Relaxed structures: Fm-3m Ag(111) on I-42m Zr3GeO8(101)

8 cells of Ag(111) on 2 of Zr3GeO8(101), with [1-21] along [010]; the film is strained by +0.4% and +0.2% in the plane and +0.0% along its normal. The learned potential PET-MAD placed the film on the substrate, for up to three pairs of terminations. DFT then relaxed up to 6 Å on each side of the interface, with the rest of the substrate held and the rest of the film rigid, and the same atoms of each slab alone.

The interface (Ag40Ge8O64Zr24), relaxed in r2SCAN+rVV10:
136
Lattice="5.0088 0 0 0 11.5923 0 0 0 43.2" pbc="T T F"
O 1.464 1.524 7.074
O 3.969 7.32 7.074
O 0.948 4.842 7.407
O 3.452 10.638 7.407
Zr 0.29 3.009 7.737
Zr 2.795 8.805 7.737
Zr 2.461 0.457 8.44
O 3.689 4.409 8.41
Zr 4.965 6.253 8.44
O 1.185 10.205 8.41
O 4.074 1.756 8.903
O 1.57 7.552 8.903
O 1.435 2.845 9.364
O 3.939 8.641 9.364
Ge 2.606 4.138 9.764
Ge 0.102 9.935 9.764
O 1.526 0.383 10.331
O 1.478 5.363 10.32
O 4.031 6.179 10.331
O 3.982 11.159 10.32
Zr 4.998 1.646 10.842
Zr 2.494 7.442 10.842
O 3.621 3.606 11.094
O 1.116 9.402 11.094
O 0.963 3.163 11.871
O 3.467 8.959 11.871
Zr 0.015 5.104 11.998
Zr 2.519 10.9 11.998
O 3.488 1.228 12.15
O 0.983 7.024 12.15
O 1.069 0.769 12.875
O 3.573 6.565 12.875
Zr 2.504 2.743 13.114
Zr 0 8.539 13.114
O 4.023 4.027 13.592
O 1.519 9.823 13.592
O 1.435 4.875 13.685
O 3.94 10.671 13.685
Ge 0 0.386 14.244
Ge 2.504 6.182 14.244
O 3.94 1.693 14.803
O 1.435 7.489 14.803
O 1.519 2.541 14.895
O 4.023 8.337 14.895
Zr 0 3.825 15.373
Zr 2.504 9.621 15.373
O 1.069 0.003 15.613
O 3.573 5.799 15.613
O 0.986 5.339 16.332
O 3.49 11.135 16.332
Zr 2.504 1.468 16.502
Zr 0 7.264 16.502
O 3.49 3.392 16.673
O 0.986 9.188 16.673
O 1.069 2.933 17.392
O 3.573 8.729 17.392
Zr 2.504 4.907 17.631
Zr 0 10.703 17.631
O 1.519 0.395 18.109
O 4.023 6.191 18.109
O 3.94 1.243 18.202
O 1.435 7.039 18.202
Ge 0 2.55 18.761
Ge 2.504 8.346 18.761
O 3.934 3.837 19.326
O 1.431 9.638 19.33
O 1.507 4.743 19.433
O 4.017 10.547 19.451
Zr 2.477 0.244 19.903
Zr 4.992 6.044 19.902
O 1.173 2.149 20.016
O 3.67 7.951 20.026
O 3.533 1.714 20.949
Zr 2.478 3.629 20.997
O 1.021 7.523 20.957
Zr 4.982 9.433 21.017
O 3.496 5.526 21.184
O 1.002 11.322 21.217
O 1.072 5.066 21.998
O 3.586 10.873 22.052
Zr 4.945 1.104 22.3
Zr 2.46 6.896 22.282
O 1.36 2.534 22.481
O 3.857 8.349 22.499
O 3.674 3.57 22.93
O 1.171 9.368 22.972
Ge 0.02 4.663 23.389
Ge 2.523 10.461 23.433
O 4.133 6.138 23.82
O 1.645 0.349 23.89
O 4.128 1.283 24.116
O 1.612 7.014 24.089
Zr 2.412 2.291 24.175
Zr 4.928 8.048 24.181
O 0.998 3.954 24.661
O 3.493 9.719 24.703
Ag 2.012 6.246 26.626
Ag 4.474 1.859 26.714
Ag 4.484 4.77 26.747
Ag 1.972 9.106 26.748
Ag 4.505 10.553 26.725
Ag 1.948 0.445 26.783
Ag 2.021 3.327 26.897
Ag 4.516 7.639 26.982
Ag 3.677 0.401 29.092
Ag 1.157 1.856 29.136
Ag 3.702 3.307 29.126
Ag 1.159 4.797 29.112
Ag 3.646 6.167 29.129
Ag 1.217 7.657 29.146
Ag 1.159 10.552 29.083
Ag 3.663 9.14 29.158
Ag 0.338 0.412 31.474
Ag 2.843 1.861 31.474
Ag 0.338 3.31 31.474
Ag 2.843 4.759 31.474
Ag 0.338 6.208 31.474
Ag 2.843 7.657 31.474
Ag 0.338 9.106 31.474
Ag 2.843 10.555 31.474
Ag 2.01 0.408 33.82
Ag 4.514 1.857 33.82
Ag 2.01 3.306 33.82
Ag 4.514 4.755 33.82
Ag 2.01 6.205 33.82
Ag 4.514 7.654 33.82
Ag 2.01 9.103 33.82
Ag 4.514 10.552 33.82
Ag 3.68 0.411 36.175
Ag 1.176 1.86 36.175
Ag 3.68 3.309 36.175
Ag 1.176 4.758 36.175
Ag 3.68 6.207 36.175
Ag 1.176 7.656 36.175
Ag 3.68 9.105 36.175
Ag 1.176 10.555 36.175

The strained slab of Fm-3m Ag(111) alone (Ag40), relaxed in r2SCAN+rVV10:
40
Lattice="5.0088 0 0 0 11.5923 0 0 0 23.04" pbc="T T F"
Ag 2.001 0.409 6.821
Ag 4.506 1.857 6.822
Ag 2.001 3.307 6.819
Ag 4.506 4.755 6.821
Ag 2.001 6.205 6.822
Ag 4.506 7.654 6.821
Ag 2.002 9.104 6.822
Ag 4.505 10.553 6.821
Ag 3.673 0.408 9.178
Ag 1.17 1.858 9.178
Ag 3.674 3.305 9.177
Ag 1.169 4.756 9.177
Ag 3.674 6.204 9.178
Ag 1.169 7.653 9.177
Ag 3.675 9.102 9.178
Ag 1.17 10.552 9.177
Ag 0.338 0.408 11.519
Ag 2.843 1.857 11.519
Ag 0.338 3.307 11.519
Ag 2.843 4.755 11.519
Ag 0.338 6.205 11.519
Ag 2.843 7.654 11.519
Ag 0.338 9.103 11.519
Ag 2.843 10.552 11.519
Ag 2.01 0.405 13.866
Ag 4.514 1.854 13.866
Ag 2.01 3.303 13.866
Ag 4.514 4.752 13.866
Ag 2.01 6.201 13.866
Ag 4.514 7.65 13.866
Ag 2.01 9.099 13.866
Ag 4.514 10.548 13.866
Ag 3.68 0.408 16.221
Ag 1.176 1.857 16.221
Ag 3.68 3.306 16.221
Ag 1.176 4.755 16.221
Ag 3.68 6.204 16.221
Ag 1.176 7.653 16.221
Ag 3.68 9.102 16.221
Ag 1.176 10.551 16.221

The interface (Ag40Ge8O64Zr24), relaxed in r2SCAN+rVV10:
136
Lattice="5.0088 0 0 0 11.5923 0 0 0 43.2" pbc="T T F"
O 3.509 4.927 7.062
O 1.005 10.723 7.062
Zr 2.336 0.657 7.649
O 4.05 1.69 7.619
Zr 4.84 6.453 7.649
O 1.545 7.486 7.619
O 1.604 2.637 7.833
O 4.109 8.433 7.833
Ge 2.518 4.108 8.266
Ge 0.013 9.904 8.266
O 1.154 5.179 8.78
O 3.659 10.975 8.78
O 1.376 0.505 9.336
O 3.88 6.301 9.336
Zr 4.896 1.923 9.4
Zr 2.392 7.719 9.4
O 3.584 3.72 9.671
O 1.079 9.516 9.671
O 0.989 3.226 10.559
O 3.494 9.022 10.559
O 3.561 1.243 10.803
Zr 4.998 5.121 10.781
O 1.056 7.04 10.803
Zr 2.494 10.917 10.781
O 1.225 0.784 11.79
O 3.729 6.58 11.79
Zr 2.47 2.7 11.868
Zr 4.975 8.496 11.868
O 4.023 4.027 12.345
O 1.519 9.823 12.345
O 1.435 4.875 12.438
O 3.94 10.671 12.438
Ge 0 0.386 12.997
Ge 2.504 6.182 12.997
O 3.94 1.693 13.556
O 1.519 2.541 13.649
O 1.435 7.489 13.556
O 4.023 8.337 13.649
Zr 0 3.825 14.126
Zr 2.504 9.621 14.126
O 1.069 0.003 14.366
O 3.573 5.799 14.366
O 0.986 5.339 15.085
O 3.49 11.135 15.085
Zr 2.504 1.468 15.255
Zr 0 7.264 15.255
O 3.49 3.392 15.426
O 0.986 9.188 15.426
O 1.069 2.933 16.145
O 3.573 8.729 16.145
Zr 2.504 4.907 16.385
Zr 0 10.703 16.385
O 1.519 0.395 16.862
O 4.023 6.191 16.862
O 3.94 1.243 16.955
O 1.435 7.039 16.955
Ge 0 2.55 17.514
Ge 2.504 8.346 17.514
O 3.94 3.857 18.073
O 1.435 9.653 18.073
O 1.519 4.705 18.166
O 4.023 10.501 18.166
Zr 2.504 0.193 18.643
Zr 0 5.989 18.643
O 1.069 2.167 18.883
O 3.573 7.963 18.883
O 3.491 1.704 19.611
O 0.99 7.499 19.61
Zr 2.514 3.633 19.761
Zr 0.008 9.423 19.762
O 3.472 5.569 19.902
O 0.964 11.361 19.895
O 1.103 5.125 20.669
O 3.602 10.912 20.662
Zr 5.003 1.273 20.92
Zr 2.494 7.073 20.93
O 1.519 2.562 21.391
O 4.03 8.346 21.4
O 3.97 3.38 21.458
O 1.464 9.17 21.459
Ge 0.066 4.64 22.012
Ge 2.563 10.437 22.008
O 1.41 0.128 22.421
O 3.927 5.925 22.439
O 4.051 1.151 22.827
O 1.56 6.957 22.855
Zr 2.479 2.483 23.223
Zr 4.976 8.278 23.247
O 1.192 4.326 23.328
O 3.681 10.113 23.328
Zr 2.702 5.712 24.105
Zr 0.179 11.514 24.096
O 3.49 3.878 24.29
O 0.966 9.695 24.297
O 1.413 1.513 24.591
O 3.934 7.301 24.647
Ag 3.761 3.393 26.712
Ag 3.76 0.439 26.818
Ag 1.228 1.909 26.825
Ag 1.267 4.85 26.826
Ag 1.274 7.666 26.808
Ag 3.749 9.185 26.773
Ag 3.759 6.287 26.908
Ag 1.243 10.546 26.855
Ag 4.566 1.935 29.119
Ag 2.078 3.337 29.12
Ag 4.575 4.788 29.149
Ag 2.096 9.142 29.149
Ag 2.065 0.465 29.158
Ag 2.075 6.255 29.189
Ag 4.601 7.731 29.163
Ag 4.577 10.602 29.166
Ag 0.406 0.46 31.502
Ag 2.91 1.909 31.502
Ag 0.406 3.358 31.502
Ag 2.91 4.807 31.502
Ag 0.406 6.256 31.502
Ag 2.91 7.705 31.502
Ag 0.406 9.154 31.502
Ag 2.91 10.603 31.502
Ag 3.743 0.457 33.848
Ag 1.239 1.906 33.848
Ag 3.743 3.355 33.848
Ag 1.239 4.804 33.848
Ag 3.743 6.253 33.848
Ag 1.239 7.702 33.848
Ag 3.743 9.151 33.848
Ag 1.239 10.6 33.848
Ag 2.073 0.459 36.203
Ag 4.578 1.908 36.203
Ag 2.073 3.357 36.203
Ag 4.578 4.806 36.203
Ag 2.073 6.255 36.203
Ag 4.578 7.705 36.203
Ag 2.073 9.154 36.203
Ag 4.578 10.603 36.203

The interface (Ag40Ge8O64Zr24), relaxed in r2SCAN+rVV10:
136
Lattice="5.0088 0 0 0 11.5923 0 0 0 43.2" pbc="T T F"
O 1.061 2.664 7.022
O 3.565 8.46 7.022
Ge 2.06 3.693 7.96
Ge 4.564 9.489 7.96
O 1.581 5.371 8.145
O 4.086 11.168 8.145
O 1.59 0.328 8.228
O 4.095 6.124 8.228
Zr 0.092 1.469 8.562
O 3.669 3.428 8.582
Zr 2.596 7.265 8.562
O 1.165 9.224 8.582
O 1.115 3.191 9.531
O 3.619 8.987 9.531
Zr 4.99 5.171 9.691
Zr 2.485 10.967 9.691
O 3.522 1.213 9.988
O 1.017 7.009 9.988
O 1.047 0.801 10.664
O 3.552 6.597 10.664
Zr 2.562 2.693 10.961
Zr 0.058 8.489 10.961
O 4.063 4.005 11.306
O 1.558 9.801 11.306
O 1.45 4.852 11.505
O 3.954 10.649 11.505
Ge 4.995 0.372 12.024
Ge 2.491 6.168 12.024
O 3.94 1.693 12.589
O 1.435 7.489 12.589
O 1.519 2.541 12.682
O 4.023 8.337 12.682
Zr 0 3.825 13.159
Zr 2.504 9.621 13.159
O 1.069 0.003 13.399
O 3.573 5.799 13.399
O 0.986 5.339 14.118
O 3.49 11.135 14.118
Zr 2.504 1.468 14.289
Zr 0 7.264 14.289
O 3.49 3.392 14.459
O 0.986 9.188 14.459
O 1.069 2.933 15.178
O 3.573 8.729 15.178
Zr 2.504 4.907 15.418
Zr 0 10.703 15.418
O 1.519 0.395 15.895
O 4.023 6.191 15.895
O 3.94 1.243 15.988
O 1.435 7.039 15.988
Ge 0 2.55 16.547
Ge 2.504 8.346 16.547
O 3.94 3.857 17.106
O 1.435 9.653 17.106
O 1.519 4.705 17.199
O 4.023 10.501 17.199
Zr 2.504 0.193 17.676
Zr 0 5.989 17.676
O 1.069 2.167 17.916
O 3.573 7.963 17.916
O 3.49 1.707 18.635
O 0.986 7.503 18.635
Zr 2.504 3.632 18.806
Zr 0 9.428 18.806
O 3.49 5.556 18.976
O 0.986 11.353 18.976
O 1.033 5.085 19.653
O 3.541 10.883 19.656
Zr 0.04 1.303 19.924
Zr 2.543 7.1 19.928
O 1.54 2.57 20.418
O 4.043 8.367 20.42
O 3.918 3.433 20.559
O 1.411 9.233 20.573
Ge 4.931 4.82 20.999
Ge 2.437 10.613 21.009
O 3.784 6.05 21.545
O 1.301 0.26 21.553
O 3.874 1.057 21.621
O 1.35 6.852 21.616
Zr 2.553 2.504 22.255
Zr 0.044 8.31 22.268
O 0.977 4.309 22.368
O 3.493 10.109 22.378
Zr 4.77 0.2 23.285
O 3.421 4.161 23.274
Zr 2.251 5.982 23.276
O 0.919 9.965 23.301
O 1.135 1.883 23.574
O 3.609 7.678 23.563
O 3.719 1.782 24.049
O 1.181 7.565 24.046
Zr 0.019 3.448 24.215
Zr 2.516 9.236 24.238
O 1.303 4.931 24.832
O 3.789 10.743 24.835
Ag 0.185 7.39 26.643
Ag 2.693 0.11 26.743
Ag 0.236 10.243 26.741
Ag 0.251 1.6 26.845
Ag 2.76 2.996 26.771
Ag 2.733 5.911 26.776
Ag 0.18 4.485 26.942
Ag 2.677 8.748 27.03
Ag 1.047 0.089 29.113
Ag 3.535 1.535 29.143
Ag 1.05 3.003 29.189
Ag 3.522 4.445 29.168
Ag 1.06 5.937 29.158
Ag 3.579 7.303 29.172
Ag 0.982 8.808 29.182
Ag 3.55 10.28 29.186
Ag 4.376 0.102 31.515
Ag 1.871 1.551 31.515
Ag 4.376 3 31.515
Ag 1.871 4.449 31.515
Ag 4.376 5.898 31.515
Ag 1.871 7.347 31.515
Ag 4.376 8.796 31.515
Ag 1.871 10.245 31.515
Ag 2.704 0.098 33.861
Ag 0.2 1.547 33.861
Ag 2.704 2.997 33.861
Ag 0.2 4.446 33.861
Ag 2.704 5.895 33.861
Ag 0.2 7.344 33.861
Ag 2.704 8.793 33.861
Ag 0.2 10.242 33.861
Ag 1.034 0.101 36.216
Ag 3.538 1.55 36.216
Ag 1.034 2.999 36.216
Ag 3.538 4.448 36.216
Ag 1.034 5.897 36.216
Ag 3.538 7.346 36.216
Ag 1.034 8.796 36.216
Ag 3.538 10.245 36.216
